Relaxed crystal structures

Th2Ag (I4/mcm), relaxed in PBE:
{"group": "I4/mcm", "cell": {"a": 7.611, "c": 5.835}, "sites": [["Th", "8h", 0.1548, 0.6548, 0], ["Ag", "4a", 0, 0, 0.25]]}

ThPtAg (P-6m2), relaxed in r2SCAN:
{"group": "P-6m2", "cell": {"a": 4.65, "c": 3.571}, "sites": [["Th", "1a", 0, 0, 0], ["Ag", "1d", "1/3", "2/3", 0.5], ["Pt", "1f", "2/3", "1/3", 0.5]]}

Th2PtAg2Hg (P-6m2), relaxed in r2SCAN:
{"group": "P-6m2", "cell": {"a": 4.811, "c": 6.885}, "sites": [["Th", "2g", 0, 0, 0.2368], ["Pt", "1c", "1/3", "2/3", 0], ["Hg", "1e", "2/3", "1/3", 0], ["Ag", "1d", "1/3", "2/3", 0.5], ["Ag", "1f", "2/3", "1/3", 0.5]]}

ThAg2Bi2 (P-3m1), relaxed in r2SCAN:
{"group": "P-3m1", "cell": {"a": 4.742, "c": 7.381}, "sites": [["Th", "1a", 0, 0, 0], ["Bi", "2d", "1/3", "2/3", 0.2379], ["Ag", "2d", "1/3", "2/3", 0.6397]]}

ThAgHg (P63/mmc), relaxed in r2SCAN:
{"group": "P6_3/mmc", "cell": {"a": 4.963, "c": 6.704}, "sites": [["Th", "2a", 0, 0, 0], ["Ag", "2c", "1/3", "2/3", 0.25], ["Hg", "2d", "1/3", "2/3", 0.75]]}

ThAg2Hg (Fm-3m), relaxed in PBEsol:
{"group": "Fm-3m", "cell": {"a": 7.021}, "sites": [["Th", "4a", 0, 0, 0], ["Hg", "4b", 0.5, 0.5, 0.5], ["Ag", "8c", 0.25, 0.25, 0.25]]}

ThAgTl (P63mc), relaxed in PBEsol:
{"group": "P6_3mc", "cell": {"a": 4.818, "c": 7.391}, "sites": [["Th", "2a", 0, 0, 0.25], ["Ag", "2b", "1/3", "2/3", 0.055], ["Tl", "2b", "1/3", "2/3", 0.4721]]}

ThAgPb (P63mc), relaxed in PBEsol:
{"group": "P6_3mc", "cell": {"a": 4.931, "c": 7.174}, "sites": [["Th", "2a", 0, 0, 0.25], ["Ag", "2b", "1/3", "2/3", 0.0456], ["Pb", "2b", "1/3", "2/3", 0.4881]]}

ThAg2 (I4/mmm), relaxed in PBEsol:
{"group": "I4/mmm", "cell": {"a": 3.529, "c": 10.573}, "sites": [["Th", "2a", 0, 0, 0], ["Ag", "4e", 0, 0, 0.3112]]}

Th2Ag2TlPb (P3m1), relaxed in r2SCAN:
{"group": "P3m1", "cell": {"a": 4.918, "c": 7.432}, "sites": [["Th", "1a", 0, 0, 0.25], ["Th", "1a", 0, 0, 0.7609], ["Ag", "1b", "1/3", "2/3", 0.0497], ["Tl", "1c", "2/3", "1/3", 0.988], ["Ag", "1c", "2/3", "1/3", 0.5713], ["Pb", "1b", "1/3", "2/3", 0.4834]]}
